Relaxed surfaces of CaCdW2O8 (I-4)

Miller indices refer to the conventional cell with roughly a = 5.2 Å, c = 11.2 Å. A slab's termination, or an adsorbate's site, needn't be the most stable one. Unless it was free, the lattice is the bulk crystal's, which may come from another functional.

A (101) slab (3 Ca, 3 Cd, 24 O and 6 W atoms), relaxed in r2SCAN with the first 12 atoms held:
36
Lattice="5.2134 0 0 -2.6067 6.1925 0 0 0 28.0248" pbc="T T F"
Cd 2.607 0.353 12.239
O 3.949 2.352 12.277
O 0.807 4.321 12.687
O -1.785 5.094 13.053
W 0 2.901 13.421
O 1.264 1.673 13.741
O 3.956 0.485 14.269
W 2.607 5.448 14.604
O -0.807 3.256 14.98
O 1.785 4.035 15.334
Ca 2.607 1.803 15.786
O -1.35 5.986 15.759
O -1.22 4.166 7.373
O 3.122 0.272 7.729
Cd 2.61 2.419 7.85
O 0.656 1.152 8.305
W -0.137 5.006 8.506
O 1.279 3.938 8.847
O 3.965 2.666 9.654
W -0.013 1.394 9.917
O -0.955 5.417 10.06
O 4.298 0.006 10.617
O 1.308 1.952 11.006
Ca 2.571 4.022 11.043
O 3.914 0.129 17.014
Cd 0.018 4.298 16.969
O 0.86 2.122 17.408
O 3.531 2.897 17.884
W 0.009 0.702 18.104
O -1.337 5.644 18.396
O 1.301 4.378 19.122
W 2.687 3.275 19.441
O 4.51 0.954 19.695
O 1.991 1.834 20.194
Ca -0.03 5.836 20.238
O -1.488 4.058 20.646

A (112) slab (4 Ca, 4 Cd, 32 O and 8 W atoms), relaxed in r2SCAN with the first 22 atoms held:
48
Lattice="6.7188 0 0 0 7.3729 0 0 0 27.7907" pbc="T T F"
O 5.387 4.06 11.561
O 0.935 5.838 11.659
O 5.049 6.999 12.076
Ca 2.673 0 12.353
Cd 6.033 1.843 12.353
W 2.673 3.686 12.353
W 6.033 5.53 12.353
O 3.669 2.222 12.62
O 1.052 3.363 13.041
O 3.314 5.151 13.161
O 0.636 0.324 13.674
O 6.041 5.222 14.117
O 3.365 0.373 14.643
O 5.631 2.151 14.741
O 3.027 3.313 15.158
W 0.651 0 15.435
W 4.01 1.843 15.435
Ca 0.651 3.686 15.435
Cd 4.01 5.53 15.435
O 1.647 5.908 15.702
O 5.748 7.049 16.123
O 1.292 1.464 16.243
O 4.557 0.137 7.532
O 0.78 0.429 8.464
O 3.017 2.177 8.7
O 0.429 3.409 8.852
W 4.707 7.33 9.222
W 1.366 1.9 9.262
Ca 4.804 3.565 9.374
Cd 1.219 5.636 9.384
O 5.683 5.806 9.446
O 3.089 6.854 9.891
O 5.392 1.456 10.029
O 2.681 4.051 10.6
O 1.357 1.567 11.042
O 5.291 3.957 16.752
O 4.022 1.472 17.186
O 1.264 4.112 17.78
O 3.599 5.98 17.814
Cd 1.845 2.012 18.388
O 1.037 7.154 18.351
Ca 5.437 7.294 18.444
W 5.256 3.624 18.531
W 1.994 5.606 18.543
O 6.27 2.174 18.936
O 3.612 3.256 19.111
O 5.817 5.091 19.338
O 2.225 5.456 20.228

A (001) slab (2 Ca, 2 Cd, 16 O and 4 W atoms), relaxed in r2SCAN with the first 8 atoms held:
24
Lattice="5.2134 0 0 0 5.2134 0 0 0 25.3988" pbc="T T F"
Cd 2.607 0 11.297
W 0 2.607 11.297
O 4.392 1.35 12.272
O 0.821 3.864 12.272
O 1.8 1.342 13.127
O 3.413 3.871 13.127
Ca 0 0 14.106
W 2.607 2.607 14.106
O 0.874 1.147 7.571
O 4.34 4.066 7.571
W 0 0 8.58
Ca 2.607 2.607 8.573
O 3.919 0.919 9.475
O 1.294 4.295 9.475
O 1.243 1.727 10.343
O 3.97 3.486 10.343
O 3.85 1.729 15.056
O 1.364 3.484 15.056
O 1.325 0.938 15.976
O 3.889 4.276 15.976
Cd 0 2.607 16.808
W 2.607 0 16.88
O 3.523 1.147 17.856
O 1.69 4.067 17.856

A (114) slab (5 Ca, 5 Cd, 40 O and 10 W atoms), relaxed in r2SCAN with the first 28 atoms held:
60
Lattice="7.3729 0 0 3.6864 9.2688 0 0 0 28.405" pbc="T T F"
O 7.746 2.804 11.939
O 5.151 1.322 11.993
O 5.838 5.994 11.959
O 3.363 7.38 11.978
O 2.222 0.808 12.385
O 8.908 5.399 12.411
W 1.843 3.64 12.527
Cd 5.53 3.64 12.527
W 3.686 6.808 13.644
Ca 7.373 6.808 13.644
O 6.999 0.362 13.8
O 4.01 5.05 13.753
O 2.151 3.061 14.193
O 7.049 4.447 14.212
O 5.151 7.659 14.227
O 7.746 9.141 14.173
O 5.222 2.467 14.646
O 9.595 7.144 14.619
Cd 1.843 0.708 14.761
W 5.53 0.708 14.761
Ca 3.686 3.876 15.878
W 7.373 3.876 15.878
O 7.696 2.118 15.987
O 6.999 6.699 16.034
O 5.838 0.129 16.427
O 3.363 1.515 16.446
O 4.06 6.208 16.407
O 8.837 4.726 16.461
O 6.536 3.525 7.616
W 7.142 3.336 9.217
Ca 3.634 3.5 9.286
O 6.854 6.184 9.316
O 7.353 1.603 9.428
O 8.793 4.156 9.45
O 3.856 5.867 9.616
O 3.532 1.186 9.739
O 5.705 3.805 10.249
Cd 9.029 6.315 10.29
W 5.42 6.553 10.295
O 5.304 8.31 10.306
W 3.697 0.501 11.35
O 7.931 8.049 11.317
Ca 7.456 0.468 11.447
O 3.284 3.331 11.535
O 5.878 4.188 16.788
Cd 9.103 7.095 16.919
W 5.522 6.99 17.071
O 5.013 8.709 17.105
W 3.725 0.957 18.133
Ca 7.49 1.154 18.135
O 7.604 8.474 18.13
O 3.445 3.779 18.296
O 5.672 6.282 18.687
O 5.256 1.695 18.813
O 7.717 3.462 18.821
O 9.189 6.095 18.889
Cd 5.55 4.025 19.003
O 2.284 1.298 19.094
W 1.942 4.353 19.176
O 2.277 4.202 20.845

A (213) slab (6 Ca, 6 Cd, 48 O and 12 W atoms), relaxed in r2SCAN with the first 32 atoms held:
72
Lattice="6.7188 0 0 2.0227 11.4807 0 0 0 28.6368" pbc="T T F"
O 3.074 5.779 11.674
O 7.072 9.541 11.722
Ca 4.696 9.826 12.089
O 5.337 7.469 12.27
O 5.387 2.469 12.416
Cd 6.033 0.121 12.584
O 3.669 0.414 12.942
O 0.935 4.155 12.987
W 2.673 1.896 13.078
O 1.345 7.28 13.21
O 2.659 9.783 13.448
W 6.033 3.672 13.573
O 1.052 1.4 13.653
O 5.049 5.162 13.701
Ca 2.673 5.448 14.068
O 3.314 3.09 14.249
O 5.387 9.571 14.395
Cd 6.033 7.223 14.563
O 3.669 7.516 14.921
O 7.654 11.257 14.966
W 2.673 8.999 15.058
O 6.041 2.902 15.189
O 7.355 5.405 15.427
O 7.77 8.503 15.633
W 6.033 10.774 15.552
O 3.027 0.784 15.68
Ca 0.651 1.069 16.047
O 3.314 10.193 16.229
O 3.365 5.193 16.374
Cd 4.01 2.845 16.542
O 1.647 3.138 16.901
O 5.631 6.879 16.946
O 6.755 11.129 7.598
O 2.907 11.395 8.467
Cd 3.423 9.105 8.951
O 3.06 1.554 9.12
O 7.995 9.106 9.128
W 6.904 10.547 9.192
O 4.394 7.051 9.426
W 1.434 1.115 9.636
O 7.164 2.663 9.657
O 5.253 9.979 9.702
Ca 4.82 2.593 10.176
O 5.476 0.408 10.296
O 7.397 6.745 10.497
Cd 1.168 4.544 10.767
O 5.525 4.791 10.775
W 4.645 6.348 11.029
O 1.446 0.261 11.231
O 2.987 8.477 11.159
O 2.687 2.752 11.494
W 8.025 8.021 11.582
W 7.391 4.637 17.049
O 6.046 9.92 17.133
O 5.244 0.919 17.399
O 5.73 4.148 17.538
W 4.037 6.362 17.58
O 3.16 7.936 17.829
Ca 7.494 8.138 17.89
O 1.327 5.886 18.135
O 1.206 0.78 18.371
Cd 3.856 10.108 18.442
O 3.506 2.648 18.855
W 5.205 0.081 19.002
O 8.28 10.072 19.016
O 4.304 5.698 19.188
W 1.874 2.109 19.439
O 0.789 3.532 19.526
O 5.598 11.034 19.492
Ca 5.296 3.609 19.764
O 5.709 1.278 20.186
O 2.084 1.581 21.053

A (123) slab (6 Ca, 6 Cd, 48 O and 12 W atoms), relaxed in r2SCAN with the first 30 atoms held:
72
Lattice="6.7188 0 0 -2.0227 11.4807 0 0 0 27.9863" pbc="T T F"
Ca 2.673 8.757 11.765
O 0.298 9.191 11.932
O 4.295 5.333 12.006
O 4.412 10.422 12.022
O 1.678 6.545 12.105
Cd -0.686 6.981 12.26
O 2.033 3.578 12.37
O 4.711 0.989 12.559
W 2.673 5.206 12.755
W 6.033 3.43 13.25
O 4.002 7.632 13.448
O -0.041 5.059 13.618
Ca 2.673 1.655 13.745
O 0.298 2.089 13.911
O 4.412 3.32 14.001
O 2.273 9.712 13.985
O -0.345 10.923 14.084
Cd 4.01 11.36 14.239
O 0.01 7.957 14.349
O 2.688 5.367 14.539
W 0.651 9.584 14.734
W 4.01 7.809 15.229
O 4.002 0.53 15.427
O 4.656 9.437 15.598
Ca 0.651 6.033 15.724
O 4.994 6.467 15.89
O 2.273 2.609 15.965
O 2.389 7.698 15.98
O -0.345 3.821 16.064
Cd 4.01 4.258 16.219
O 0.991 5.771 7.626
O 3.299 9.056 7.944
O -0.676 8.151 7.982
O 3.942 6.221 8.489
Cd 1.17 9.355 8.526
W 4.448 7.922 8.716
W 1.29 5.961 9.296
O -0.573 10.406 9.499
O 1.88 7.632 9.72
Ca 4.563 4.426 9.844
O 2.228 4.476 9.845
O 3.827 2.107 9.974
O 6.486 1.038 10.104
O -0.304 5.799 10.104
O 2.206 10.728 10.251
Cd 1.459 2.471 10.459
O 4.621 8.159 10.508
W 4.835 0.846 10.763
W -0.681 10.532 11.257
O 5.992 3.261 11.469
O 2.071 0.646 11.671
O -0.079 0.853 16.307
O 0.667 9.745 16.519
W 0.642 2.465 16.704
W 3.934 0.642 17.229
O 2.105 4.899 17.437
Ca -1.471 10.499 17.54
O 4.546 2.233 17.772
O 2.3 0.507 17.884
O 0.284 7.26 17.938
O 2.873 10.809 18.019
O 4.428 8.427 18.109
Cd 2.148 8.54 18.112
O 4.824 5.333 18.302
O 0.585 2.595 18.453
W 5.397 7.009 18.725
W 2.173 5.147 19.242
Ca 5.448 3.579 19.52
O 2.706 6.836 19.52
O 0.547 4.943 19.906
O 3.246 4.01 20.078
O -1.118 7.24 20.406

A (114) slab (5 Ca, 5 Cd, 40 O and 10 W atoms), relaxed in r2SCAN with the first 24 atoms held:
60
Lattice="7.3729 0 0 3.6864 9.2688 0 0 0 27.0097" pbc="T T F"
W 3.686 6.336 11.823
Ca 7.373 6.336 11.823
O 4.01 4.578 11.932
O 10.686 9.159 11.978
O 2.151 2.59 12.371
O 7.049 3.976 12.391
O 5.151 7.187 12.405
O 7.746 8.669 12.352
O 5.222 1.995 12.824
O 9.595 6.672 12.797
Cd 1.843 0.236 12.94
W 5.53 0.236 12.94
Ca 3.686 3.404 14.057
W 7.373 3.404 14.057
O 7.696 1.646 14.166
O 6.999 6.227 14.212
O 3.363 1.043 14.625
O 8.837 4.255 14.639
O 4.06 5.737 14.586
O 9.524 8.926 14.606
O 5.908 3.74 15.032
O 5.222 8.332 15.058
W 5.53 6.572 15.174
Cd 9.216 6.572 15.174
O 6.973 5.787 7.608
O 3.945 5.649 7.788
O 3.658 0.46 7.907
W 5.495 6.202 8.508
Cd 9.17 6.001 8.594
O 5.393 7.972 8.675
W 3.749 0.041 9.559
O 3.308 2.925 9.691
O 7.937 7.564 9.704
Ca 0.135 0.078 9.752
O 7.72 2.401 9.954
O 5.249 0.908 10.116
O 5.784 5.408 10.112
O 3.352 6.946 10.174
O 2.268 0.552 10.548
O 8.887 4.876 10.539
W 1.852 3.103 10.671
Cd 5.497 3.154 10.717
Ca 7.386 0.465 16.292
W 3.659 0.563 16.336
O 3.22 3.008 16.449
O 7.727 8.073 16.48
O 5.891 5.986 16.828
O 7.614 2.81 16.909
O 3.421 7.431 16.885
O 5.174 1.266 17.054
Cd 5.387 3.534 17.217
O 8.765 5.388 17.244
O 2.203 0.687 17.326
W 1.781 3.621 17.443
O 3.907 4.791 18.301
Ca 7.423 6.884 18.42
W 3.699 6.581 18.466
O 1.815 3.26 19.112
O 5.168 7.21 19.225
O 9.632 6.966 19.417

A (110) slab (3 Ca, 3 Cd, 24 O and 6 W atoms), relaxed in r2SCAN with the first 16 atoms held:
36
Lattice="6.7188 0 0 -2.6734 6.164 0 0 0 27.1703" pbc="T T F"
O 3.351 1.763 11.126
O 6.078 0.808 11.196
O 4.06 4.403 12.337
O 1.331 5.372 12.287
W 0 0 12.661
Ca 2.023 3.082 12.661
O 1.622 0.687 12.984
O -0.353 2.805 13.034
O 5.723 0.267 14.125
O 3.761 2.388 14.196
Cd 3.359 0 14.504
W -1.337 3.082 14.504
O -1.345 4.845 14.812
O 1.382 3.89 14.883
O 2.038 1.321 16.024
O -0.691 2.29 15.974
O 1.32 3.645 7.643
O 1.924 1.183 8.722
W 2.052 2.942 9.023
Ca 4.117 5.924 9.133
O 3.766 3.638 9.183
O 1.794 5.828 9.455
O 0.943 3.233 10.441
O -0.91 5.374 10.53
W 0.702 6.149 10.799
Cd 5.359 3.082 10.871
Ca -2.628 6.163 16.312
W 1.995 3.095 16.367
O 3.603 3.867 16.656
O 1.734 5.953 16.664
O 0.911 3.341 17.743
Cd -1.381 3.349 18
O -0.949 5.576 18.064
W 3.444 0.113 18.162
O 3.663 1.883 18.448
O 1.628 5.542 19.444
